Relaxed structures from a DFT study of the hcp Ru(0001) / C2/m CuAl(010) junction

They can include metastable forms and reference structures, such as a clean host or a free molecule. Learned potentials proposed many of the starting structures, and made any amorphous part.

The stack (26 Al, 26 Cu and 55 Ru atoms), relaxed in r2SCAN under constraints:
107
Lattice="7.0046 0 0 0.2582 9.7798 0 0 0 33" pbc="T T F"
Ru 2.98 0.594 6.5
Ru 0.457 1.483 6.5
Ru 4.938 2.372 6.5
Ru 2.414 3.261 6.5
Ru 6.895 4.15 6.5
Ru 4.371 5.039 6.5
Ru 1.848 5.928 6.5
Ru 6.329 6.817 6.5
Ru 3.805 7.706 6.5
Ru 1.281 8.596 6.5
Ru 5.762 9.485 6.5
Ru 4.488 0.888 8.641
Ru 1.964 1.777 8.641
Ru 6.445 2.666 8.641
Ru 3.921 3.555 8.641
Ru 1.398 4.444 8.641
Ru 5.879 5.333 8.641
Ru 3.355 6.222 8.641
Ru 0.831 7.111 8.641
Ru 5.312 8.001 8.641
Ru 2.789 8.89 8.641
Ru 0.265 9.779 8.641
Ru 2.976 0.592 10.787
Ru 0.454 1.482 10.782
Ru 4.935 2.37 10.786
Ru 2.411 3.262 10.786
Ru 6.891 4.153 10.788
Ru 4.368 5.038 10.785
Ru 1.845 5.924 10.781
Ru 6.329 6.814 10.778
Ru 3.802 7.707 10.781
Ru 1.28 8.598 10.786
Ru 5.757 9.489 10.784
Ru 0 0.004 12.935
Ru 4.469 0.891 12.936
Ru 1.954 1.773 12.91
Ru 6.436 2.664 12.91
Ru 3.915 3.553 12.922
Ru 1.391 4.446 12.947
Ru 5.87 5.338 12.929
Ru 3.344 6.221 12.914
Ru 0.828 7.102 12.902
Ru 5.31 7.995 12.898
Ru 2.789 8.884 12.938
Ru 0.443 1.513 15.014
Ru 4.934 2.377 15.026
Ru 2.401 3.237 15.03
Ru 6.86 4.141 15.038
Ru 4.346 5.052 15.027
Ru 1.842 5.951 15.022
Ru 6.33 6.844 15.008
Ru 3.825 7.678 15.018
Ru 1.271 8.57 15.025
Ru 5.74 9.472 15.013
Ru 2.939 0.592 15.056
Al 0.012 0.032 17.05
Al 4.449 0.905 17.091
Al 3.912 3.563 17.139
Al 1.358 4.391 17.072
Al 5.853 5.473 17.109
Al 2.831 8.734 17.136
Cu 6.395 2.675 17.244
Cu 3.393 6.197 17.237
Cu 0.897 7.091 17.24
Cu 5.424 8.035 17.225
Cu 1.905 1.784 17.253
Cu 5.406 9.616 19.227
Cu 0.218 1.356 19.261
Cu 4.736 2.343 19.263
Cu 2.295 3.295 19.263
Cu 4.501 4.916 19.3
Al 2.021 5.873 19.283
Cu 6.576 6.516 19.287
Al 4.249 7.441 19.299
Al 0.885 8.571 19.304
Al 2.723 0.732 19.45
Al 6.805 3.887 19.429
Al 5.528 1.13 21.329
Al 3.818 3.506 21.322
Cu 5.917 8.238 21.274
Al 1.177 2.327 21.38
Cu 1.307 4.686 21.367
Cu 3.507 6.139 21.356
Cu 1.178 7.172 21.355
Cu 1.226 9.743 21.395
Al 5.99 5.647 21.49
Al 3.402 8.679 21.544
Al 2.445 0.792 23.39
Cu 6.962 1.249 23.39
Cu 4.636 2.315 23.39
Cu 2.309 3.381 23.39
Al 6.827 3.838 23.39
Cu 4.589 4.829 23.39
Al 2.085 6.002 23.39
Al 4.765 7.205 23.39
Al 0.44 8.407 23.39
Cu 4.94 9.581 23.39
Al 5.458 1.112 25.413
Al 1.133 2.315 25.413
Al 3.813 3.517 25.413
Cu 1.309 4.691 25.413
Al 6.076 5.682 25.413
Cu 3.589 6.139 25.413
Cu 1.262 7.205 25.413
Cu 5.941 8.271 25.413
Al 3.453 8.728 25.413
Cu 1.216 9.718 25.413

The stack (26 Al, 26 Cu and 55 Ru atoms), relaxed in r2SCAN under constraints:
107
Lattice="7.0046 0 0 0.2582 9.7798 0 0 0 33" pbc="T T F"
Ru 2.98 0.594 6.5
Ru 0.457 1.483 6.5
Ru 4.938 2.372 6.5
Ru 2.414 3.261 6.5
Ru 6.895 4.15 6.5
Ru 4.371 5.039 6.5
Ru 1.848 5.928 6.5
Ru 6.329 6.817 6.5
Ru 3.805 7.706 6.5
Ru 1.281 8.596 6.5
Ru 5.762 9.485 6.5
Ru 4.488 0.888 8.641
Ru 1.964 1.777 8.641
Ru 6.445 2.666 8.641
Ru 3.921 3.555 8.641
Ru 1.398 4.444 8.641
Ru 5.879 5.333 8.641
Ru 3.355 6.222 8.641
Ru 0.831 7.111 8.641
Ru 5.312 8.001 8.641
Ru 2.789 8.89 8.641
Ru 0.265 9.779 8.641
Ru 2.979 0.59 10.779
Ru 0.459 1.48 10.777
Ru 4.936 2.372 10.781
Ru 2.417 3.262 10.785
Ru 6.89 4.155 10.781
Ru 4.365 5.042 10.792
Ru 1.845 5.925 10.786
Ru 6.322 6.816 10.789
Ru 3.801 7.704 10.788
Ru 1.276 8.596 10.783
Ru 5.762 9.483 10.785
Ru 0.006 0 12.934
Ru 4.478 0.881 12.914
Ru 1.97 1.764 12.91
Ru 6.451 2.654 12.892
Ru 3.929 3.554 12.935
Ru 1.394 4.439 12.925
Ru 5.859 5.337 12.936
Ru 3.34 6.223 12.936
Ru 0.815 7.119 12.914
Ru 5.299 8.005 12.927
Ru 2.776 8.897 12.925
Ru 2.979 0.594 15.029
Ru 0.477 1.502 15.024
Ru 4.972 2.329 15.006
Ru 2.428 3.224 15.008
Ru 6.875 4.129 15.01
Ru 1.797 5.942 15.014
Ru 6.309 6.84 15.017
Ru 3.774 7.733 15.035
Ru 1.266 8.588 15.032
Ru 5.756 9.504 15.03
Ru 4.341 5.052 15.092
Al 1.439 4.335 17.023
Al 4.076 3.411 17.076
Al 5.917 5.355 17.092
Al 3.119 6.398 17.118
Al 5.212 8.109 17.13
Al 0.062 0.128 17.177
Cu 6.591 2.673 17.232
Cu 0.672 7.157 17.221
Cu 2.66 8.933 17.248
Cu 4.562 0.869 17.258
Cu 2.099 1.779 17.283
Cu 1.375 5.65 19.197
Cu 6.031 6.67 19.244
Al 3.058 0.407 19.255
Al 5.741 1.705 19.344
Al 1.137 2.937 19.302
Cu 5.947 4.116 19.307
Cu 3.666 7.693 19.267
Cu 5.868 9.141 19.326
Cu 3.515 2.803 19.361
Al 1.173 8.231 19.385
Al 3.858 5.251 19.491
Cu 4.573 0.666 21.334
Cu 2.255 1.745 21.319
Cu 2.222 4.257 21.269
Al 6.805 5.438 21.295
Al 5.11 7.811 21.332
Cu 2.602 9.024 21.349
Al 0.08 0.236 21.352
Cu 6.933 2.81 21.384
Al 2.419 6.65 21.354
Al 4.483 3.269 21.54
Al 3.125 0.554 23.37
Al 5.804 1.757 23.37
Al 1.479 2.96 23.37
Cu 5.98 4.133 23.37
Al 3.742 5.124 23.37
Cu 1.255 5.581 23.37
Cu 5.933 6.647 23.37
Cu 3.607 7.713 23.37
Al 1.12 8.17 23.37
Cu 5.887 9.161 23.37
Al 0.111 0.234 25.393
Cu 4.628 0.691 25.393
Cu 2.302 1.757 25.393
Cu 6.98 2.823 25.393
Al 4.493 3.28 25.393
Cu 2.255 4.271 25.393
Al 6.756 5.444 25.393
Al 2.431 6.647 25.393
Al 5.11 7.85 25.393
Cu 2.607 9.023 25.393

The stack (26 Al, 26 Cu and 55 Ru atoms), relaxed in r2SCAN under constraints:
107
Lattice="7.0046 0 0 0.2582 9.7798 0 0 0 33" pbc="T T F"
Ru 2.98 0.594 6.5
Ru 0.457 1.483 6.5
Ru 4.938 2.372 6.5
Ru 2.414 3.261 6.5
Ru 6.895 4.15 6.5
Ru 4.371 5.039 6.5
Ru 1.848 5.928 6.5
Ru 6.329 6.817 6.5
Ru 3.805 7.706 6.5
Ru 1.281 8.596 6.5
Ru 5.762 9.485 6.5
Ru 4.488 0.888 8.641
Ru 1.964 1.777 8.641
Ru 6.445 2.666 8.641
Ru 3.921 3.555 8.641
Ru 1.398 4.444 8.641
Ru 5.879 5.333 8.641
Ru 3.355 6.222 8.641
Ru 0.831 7.111 8.641
Ru 5.312 8.001 8.641
Ru 2.789 8.89 8.641
Ru 0.265 9.779 8.641
Ru 2.98 0.588 10.783
Ru 0.456 1.476 10.779
Ru 4.935 2.372 10.782
Ru 2.416 3.261 10.779
Ru 6.889 4.154 10.777
Ru 4.371 5.037 10.785
Ru 1.844 5.933 10.781
Ru 6.328 6.819 10.79
Ru 3.802 7.709 10.787
Ru 1.278 8.597 10.795
Ru 5.761 9.481 10.789
Ru 7.002 0 12.934
Ru 4.483 0.891 12.924
Ru 1.962 1.771 12.899
Ru 6.441 2.666 12.903
Ru 3.923 3.548 12.936
Ru 1.394 4.444 12.9
Ru 5.872 5.333 12.93
Ru 3.35 6.225 12.905
Ru 0.827 7.112 12.939
Ru 5.305 8.001 12.934
Ru 2.782 8.893 12.954
Ru 2.98 0.637 15.015
Ru 0.462 1.517 15.004
Ru 4.96 2.365 15.03
Ru 2.388 3.253 14.998
Ru 6.903 4.139 14.993
Ru 4.342 5.038 15.04
Ru 1.855 5.903 15
Ru 3.783 7.685 15.045
Ru 5.735 9.501 15.041
Ru 6.316 6.812 15.057
Ru 1.259 8.605 15.082
Al 6.958 0.189 17.114
Al 3.861 3.467 17.129
Al 5.855 5.258 17.087
Al 0.895 7.007 17.1
Al 5.268 7.994 17.137
Al 2.793 8.965 17.079
Cu 4.513 0.931 17.239
Cu 2.01 1.784 17.235
Cu 6.569 2.736 17.231
Cu 1.396 4.44 17.17
Cu 3.32 6.167 17.251
Cu 6.145 6.831 19.237
Cu 3.675 7.784 19.238
Al 3.164 0.606 19.297
Cu 0.716 1.164 19.298
Al 5.409 2.117 19.294
Al 1.874 3.305 19.266
Cu 6.449 4.325 19.273
Cu 1.583 5.878 19.273
Cu 5.88 9.376 19.284
Al 4.083 5.238 19.477
Al 1.191 8.385 19.469
Cu 2.318 1.892 21.336
Cu 7.056 2.941 21.276
Al 6.915 5.621 21.333
Al 5.195 7.988 21.315
Cu 4.637 0.842 21.355
Cu 2.358 4.441 21.38
Al 2.566 6.812 21.383
Cu 2.692 9.178 21.373
Al 0.114 0.363 21.511
Al 4.549 3.394 21.518
Al 3.206 0.705 23.388
Al 5.886 1.908 23.388
Al 1.561 3.11 23.388
Cu 6.061 4.284 23.388
Al 3.824 5.275 23.388
Cu 1.337 5.732 23.388
Cu 6.015 6.798 23.388
Cu 3.688 7.864 23.388
Al 1.201 8.321 23.388
Cu 5.968 9.311 23.388
Al 0.193 0.385 25.412
Cu 4.71 0.842 25.412
Cu 2.383 1.908 25.412
Cu 7.062 2.974 25.412
Al 4.574 3.431 25.412
Cu 2.337 4.421 25.412
Al 6.838 5.595 25.412
Al 2.513 6.798 25.412
Al 5.192 8 25.412
Cu 2.688 9.174 25.412

The stack (26 Al, 26 Cu and 55 Ru atoms), relaxed in r2SCAN under constraints:
107
Lattice="7.0046 0 0 0.2582 9.7798 0 0 0 33" pbc="T T F"
Ru 2.98 0.594 6.5
Ru 0.457 1.483 6.5
Ru 4.938 2.372 6.5
Ru 2.414 3.261 6.5
Ru 6.895 4.15 6.5
Ru 4.371 5.039 6.5
Ru 1.848 5.928 6.5
Ru 6.329 6.817 6.5
Ru 3.805 7.706 6.5
Ru 1.281 8.596 6.5
Ru 5.762 9.485 6.5
Ru 4.488 0.888 8.641
Ru 1.964 1.777 8.641
Ru 6.445 2.666 8.641
Ru 3.921 3.555 8.641
Ru 1.398 4.444 8.641
Ru 5.879 5.333 8.641
Ru 3.355 6.222 8.641
Ru 0.831 7.111 8.641
Ru 5.312 8.001 8.641
Ru 2.789 8.89 8.641
Ru 0.265 9.779 8.641
Ru 2.974 0.592 10.784
Ru 0.448 1.484 10.784
Ru 4.933 2.372 10.786
Ru 2.409 3.26 10.786
Ru 6.89 4.148 10.785
Ru 4.365 5.039 10.786
Ru 1.845 5.927 10.785
Ru 6.324 6.816 10.784
Ru 3.802 7.705 10.786
Ru 1.279 8.592 10.783
Ru 5.753 9.482 10.784
Ru 4.473 0.888 12.92
Ru 1.949 1.775 12.914
Ru 6.433 2.665 12.93
Ru 3.913 3.552 12.928
Ru 1.392 4.441 12.918
Ru 5.872 5.325 12.917
Ru 3.347 6.226 12.928
Ru 0.823 7.104 12.921
Ru 5.307 7.994 12.927
Ru 2.785 8.885 12.927
Ru 7.259 9.77 12.906
Ru 2.93 0.622 15.022
Ru 0.422 1.456 15.014
Ru 4.911 2.348 15.031
Ru 2.409 3.245 15.032
Ru 6.894 4.152 15.043
Ru 4.349 5.06 15.034
Ru 1.816 5.927 15.031
Ru 6.31 6.786 15.026
Ru 1.27 8.602 15.018
Ru 5.741 9.507 15.024
Ru 3.81 7.705 15.062
Al 0.885 2.823 17.129
Al 5.383 3.917 17.09
Al 2.292 7.393 17.11
Al 6.731 8.272 17.074
Al 4.17 9.345 17.147
Cu 1.332 0.264 17.226
Cu 5.849 1.204 17.243
Cu 3.348 2.104 17.245
Al 2.824 4.735 17.156
Cu 0.343 5.621 17.254
Cu 4.825 6.521 17.26
Cu 1.532 8.466 19.223
Al 2.51 0.829 19.309
Cu 0.172 1.742 19.296
Al 4.724 2.427 19.294
Cu 2.234 3.371 19.31
Cu 4.438 5.008 19.274
Cu 1.989 5.954 19.275
Cu 6.491 6.934 19.273
Al 6.048 9.507 19.316
Al 6.933 4.403 19.443
Al 3.983 7.569 19.466
Cu 0.826 0.057 21.287
Al 2.91 4.789 21.332
Al 1.204 7.168 21.34
Cu 5.56 1.126 21.368
Cu 3.224 2.156 21.365
Cu 5.422 3.61 21.381
Al 5.552 5.968 21.396
Cu 5.773 8.331 21.409
Al 0.741 2.648 21.498
Al 3.603 9.403 21.572
Al 1.966 1.09 23.402
Al 4.646 2.293 23.402
Cu 2.142 3.466 23.402
Al 6.909 4.457 23.402
Cu 4.422 4.914 23.402
Cu 2.095 5.98 23.402
Cu 6.774 7.046 23.402
Al 4.286 7.503 23.402
Cu 2.049 8.494 23.402
Al 6.549 9.667 23.402
Cu 0.79 0.024 25.425
Cu 5.468 1.09 25.425
Cu 3.142 2.156 25.425
Al 0.655 2.613 25.425
Cu 5.422 3.604 25.425
Al 2.918 4.777 25.425
Al 5.598 5.98 25.425
Al 1.272 7.183 25.425
Cu 5.773 8.356 25.425
Al 3.536 9.347 25.425

The stack (27 Al, 27 Cu and 55 Ru atoms), relaxed in r2SCAN under constraints:
109
Lattice="7.0046 0 0 0.2582 9.7798 0 0 0 33" pbc="T T F"
Ru 2.98 0.594 6.5
Ru 0.457 1.483 6.5
Ru 4.938 2.372 6.5
Ru 2.414 3.261 6.5
Ru 6.895 4.15 6.5
Ru 4.371 5.039 6.5
Ru 1.848 5.928 6.5
Ru 6.329 6.817 6.5
Ru 3.805 7.706 6.5
Ru 1.281 8.596 6.5
Ru 5.762 9.485 6.5
Ru 4.488 0.888 8.641
Ru 1.964 1.777 8.641
Ru 6.445 2.666 8.641
Ru 3.921 3.555 8.641
Ru 1.398 4.444 8.641
Ru 5.879 5.333 8.641
Ru 3.355 6.222 8.641
Ru 0.831 7.111 8.641
Ru 5.312 8.001 8.641
Ru 2.789 8.89 8.641
Ru 0.265 9.779 8.641
Ru 2.975 0.597 10.782
Ru 0.454 1.482 10.78
Ru 4.936 2.372 10.785
Ru 2.415 3.264 10.788
Ru 6.895 4.152 10.785
Ru 4.367 5.04 10.788
Ru 1.846 5.921 10.786
Ru 6.326 6.814 10.775
Ru 3.799 7.704 10.781
Ru 1.277 8.598 10.783
Ru 5.756 9.49 10.783
Ru 7.003 0.01 12.936
Ru 4.473 0.893 12.929
Ru 1.954 1.772 12.912
Ru 6.445 2.661 12.901
Ru 3.922 3.548 12.93
Ru 1.397 4.443 12.95
Ru 5.878 5.332 12.922
Ru 3.336 6.223 12.932
Ru 0.826 7.107 12.898
Ru 5.302 7.996 12.889
Ru 2.783 8.895 12.918
Ru 2.949 0.602 15.042
Ru 0.451 1.512 15.033
Ru 4.962 2.36 15.035
Ru 2.413 3.231 15.039
Ru 6.884 4.124 15.035
Ru 4.37 5.057 15.045
Ru 6.319 6.857 14.977
Ru 3.797 7.713 15.003
Ru 1.27 8.579 15.009
Ru 5.732 9.466 15.016
Ru 1.813 5.943 15.061
Al 7.224 9.756 17.04
Al 4.45 0.904 17.111
Al 4.034 3.568 17.072
Al 1.447 4.348 17.116
Al 6.005 5.445 17.051
Al 3.357 6.266 17.115
Al 2.737 8.869 17.138
Cu 0.75 7.196 17.204
Cu 5.234 7.984 17.18
Cu 1.967 1.754 17.279
Cu 6.49 2.704 17.355
Cu 1.055 8.587 19.237
Cu 5.268 1.773 19.343
Cu 3.136 5.024 19.306
Cu 5.636 6.651 19.302
Cu 3.318 7.555 19.328
Al 5.649 9.135 19.28
Cu 3.042 0.272 19.404
Al 0.648 1.236 19.368
Cu 0.798 3.684 19.413
Al 5.452 4.2 19.384
Al 3.013 2.658 19.451
Al 1.06 6.146 19.483
Cu 4.554 8.518 21.337
Cu 6.616 0.182 21.422
Cu 6.563 2.676 21.403
Cu 6.544 5.181 21.414
Al 4.038 6.166 21.384
Al 2.201 8.853 21.421
Cu 1.892 1.675 21.496
Cu 4.243 3.699 21.474
Al 6.811 7.545 21.457
Al 4.362 1.213 21.593
Al 1.793 4.233 21.61
Cu 2.923 0.313 23.506
Al 0.42 1.487 23.506
Al 3.099 2.69 23.506
Al 5.779 3.892 23.506
Cu 3.275 5.066 23.506
Al 1.037 6.056 23.506
Cu 5.554 6.514 23.506
Cu 3.228 7.579 23.506
Cu 0.902 8.645 23.506
Al 5.419 9.103 23.506
Cu 6.648 0.176 25.53
Al 4.41 1.166 25.53
Cu 1.923 1.624 25.53
Cu 6.601 2.69 25.53
Cu 4.275 3.755 25.53
Al 1.788 4.213 25.53
Cu 6.555 5.203 25.53
Al 4.051 6.377 25.53
Al 6.73 7.579 25.53
Al 2.405 8.782 25.53

The stack (25 Al, 25 Cu and 55 Ru atoms), relaxed in r2SCAN under constraints:
105
Lattice="7.0046 0 0 0.2582 9.7798 0 0 0 33" pbc="T T F"
Ru 2.98 0.594 6.5
Ru 0.457 1.483 6.5
Ru 4.938 2.372 6.5
Ru 2.414 3.261 6.5
Ru 6.895 4.15 6.5
Ru 4.371 5.039 6.5
Ru 1.848 5.928 6.5
Ru 6.329 6.817 6.5
Ru 3.805 7.706 6.5
Ru 1.281 8.596 6.5
Ru 5.762 9.485 6.5
Ru 4.488 0.888 8.641
Ru 1.964 1.777 8.641
Ru 6.445 2.666 8.641
Ru 3.921 3.555 8.641
Ru 1.398 4.444 8.641
Ru 5.879 5.333 8.641
Ru 3.355 6.222 8.641
Ru 0.831 7.111 8.641
Ru 5.312 8.001 8.641
Ru 2.789 8.89 8.641
Ru 0.265 9.779 8.641
Ru 2.972 0.597 10.781
Ru 0.452 1.483 10.791
Ru 4.933 2.37 10.79
Ru 2.405 3.259 10.795
Ru 6.886 4.145 10.792
Ru 4.365 5.038 10.786
Ru 1.848 5.923 10.787
Ru 6.326 6.812 10.776
Ru 3.804 7.699 10.777
Ru 1.276 8.597 10.784
Ru 5.769 9.482 10.779
Ru 4.483 0.867 12.899
Ru 1.944 1.776 12.944
Ru 6.433 2.661 12.944
Ru 3.903 3.562 12.926
Ru 1.375 4.45 12.923
Ru 5.855 5.338 12.93
Ru 3.35 6.212 12.942
Ru 0.824 7.101 12.913
Ru 5.317 7.99 12.899
Ru 2.784 8.879 12.896
Ru 0.011 0.005 12.958
Ru 2.973 0.581 14.993
Ru 4.87 2.342 14.992
Ru 2.38 3.275 15.024
Ru 1.839 5.933 15.046
Ru 6.325 6.831 15.004
Ru 3.823 7.738 15.005
Ru 1.304 8.567 15.02
Ru 5.769 9.471 14.99
Ru 0.424 1.499 15.087
Ru 6.838 4.158 15.051
Ru 4.355 5.02 15.061
Al 2.781 1.973 17.129
Al 1.293 4.425 17.114
Cu 5.135 0.863 17.226
Al 5.628 3.244 17.153
Cu 5.77 5.611 17.245
Al 3.384 6.439 17.15
Cu 0.901 7.102 17.218
Cu 5.52 8.092 17.198
Cu 3.163 9.045 17.21
Al 0.679 9.696 17.194
Cu 2.019 0.702 19.209
Cu 4.312 2.185 19.205
Cu 2.012 3.212 19.217
Cu 6.718 4.272 19.214
Al 4.221 4.754 19.215
Cu 1.944 5.713 19.219
Al 6.432 6.933 19.224
Al 2.085 8.096 19.222
Al 4.739 9.301 19.212
Al 6.785 1.692 19.259
Cu 5.291 0.841 21.235
Al 2.824 2.003 21.244
Al 5.484 3.222 21.245
Cu 5.681 5.597 21.237
Cu 0.936 7.035 21.242
Cu 5.606 8.11 21.248
Cu 3.276 9.168 21.246
Al 1.16 4.414 21.253
Al 3.432 6.583 21.257
Al 0.787 9.62 21.27
Cu 2.032 0.704 23.27
Al 6.799 1.694 23.27
Cu 4.312 2.152 23.27
Cu 1.985 3.218 23.27
Cu 6.664 4.283 23.27
Al 4.176 4.741 23.27
Cu 1.939 5.731 23.27
Al 6.44 6.905 23.27
Al 2.115 8.107 23.27
Al 4.794 9.31 23.27
Cu 5.312 0.841 25.294
Al 2.808 2.015 25.294
Al 5.488 3.218 25.294
Al 1.163 4.42 25.294
Cu 5.663 5.594 25.294
Al 3.426 6.584 25.294
Cu 0.939 7.042 25.294
Cu 5.617 8.107 25.294
Cu 3.29 9.173 25.294
Al 0.803 9.631 25.294

One of the parted halves (55 Ru atoms), relaxed in r2SCAN with the first 22 atoms held:
55
Lattice="7.0046 0 0 0.2582 9.7798 0 0 0 33" pbc="T T F"
Ru 2.98 0.594 6.5
Ru 0.457 1.483 6.5
Ru 4.938 2.372 6.5
Ru 2.414 3.261 6.5
Ru 6.895 4.15 6.5
Ru 4.371 5.039 6.5
Ru 1.848 5.928 6.5
Ru 6.329 6.817 6.5
Ru 3.805 7.706 6.5
Ru 1.281 8.596 6.5
Ru 5.762 9.485 6.5
Ru 4.488 0.888 8.641
Ru 1.964 1.777 8.641
Ru 6.445 2.666 8.641
Ru 3.921 3.555 8.641
Ru 1.398 4.444 8.641
Ru 5.879 5.333 8.641
Ru 3.355 6.222 8.641
Ru 0.831 7.111 8.641
Ru 5.312 8.001 8.641
Ru 2.789 8.89 8.641
Ru 0.265 9.779 8.641
Ru 2.978 0.593 10.781
Ru 0.455 1.482 10.781
Ru 4.935 2.372 10.781
Ru 2.412 3.261 10.781
Ru 6.893 4.15 10.781
Ru 4.369 5.039 10.781
Ru 1.845 5.928 10.781
Ru 6.326 6.817 10.781
Ru 3.803 7.706 10.781
Ru 1.279 8.595 10.781
Ru 5.76 9.484 10.781
Ru 4.485 0.888 12.937
Ru 1.962 1.777 12.937
Ru 6.443 2.666 12.937
Ru 3.919 3.555 12.937
Ru 1.395 4.444 12.937
Ru 5.876 5.333 12.937
Ru 3.353 6.223 12.937
Ru 0.829 7.112 12.937
Ru 5.31 8.001 12.937
Ru 2.786 8.89 12.937
Ru 0.263 9.779 12.937
Ru 2.969 0.598 15
Ru 0.446 1.487 15
Ru 4.927 2.375 15
Ru 2.403 3.264 15
Ru 6.884 4.154 14.999
Ru 4.36 5.044 14.999
Ru 1.836 5.932 15
Ru 6.318 6.821 15
Ru 3.794 7.709 15
Ru 1.271 8.599 15
Ru 5.751 9.489 14.999

One of the parted halves (25 Al and 25 Cu atoms), relaxed in r2SCAN with the first 20 atoms held:
50
Lattice="7.0046 0 0 0.2582 9.7798 0 0 0 33" pbc="T T F"
Al 2.445 0.792 23.39
Cu 6.962 1.249 23.39
Cu 4.636 2.315 23.39
Cu 2.309 3.381 23.39
Al 6.827 3.838 23.39
Cu 4.589 4.829 23.39
Al 2.085 6.002 23.39
Al 4.765 7.205 23.39
Al 0.44 8.407 23.39
Cu 4.94 9.581 23.39
Al 5.458 1.112 25.413
Al 1.133 2.315 25.413
Al 3.813 3.517 25.413
Cu 1.309 4.691 25.413
Al 6.076 5.682 25.413
Cu 3.589 6.139 25.413
Cu 1.262 7.205 25.413
Cu 5.941 8.271 25.413
Al 3.453 8.728 25.413
Cu 1.216 9.718 25.413
Al 5.466 1.086 17.256
Al 1.133 2.315 17.252
Al 3.806 3.544 17.256
Cu 3.651 6.125 17.329
Cu 1.262 7.205 17.307
Cu 5.879 8.285 17.329
Cu 1.452 4.701 17.373
Al 6.168 5.733 17.367
Al 3.362 8.677 17.367
Cu 1.073 9.709 17.374
Al 2.411 0.813 19.277
Cu 4.636 2.315 19.316
Al 6.86 3.817 19.277
Al 2.133 6.036 19.327
Al 4.765 7.205 19.337
Al 0.392 8.374 19.327
Cu 6.918 1.25 19.385
Cu 2.354 3.379 19.385
Cu 4.619 4.811 19.371
Cu 4.911 9.598 19.371
Al 5.45 1.111 21.376
Al 1.133 2.315 21.359
Al 3.822 3.519 21.375
Cu 1.339 4.697 21.356
Al 6.099 5.678 21.352
Cu 3.6 6.138 21.369
Cu 1.262 7.205 21.358
Cu 5.93 8.271 21.37
Al 3.431 8.731 21.352
Cu 1.186 9.713 21.356
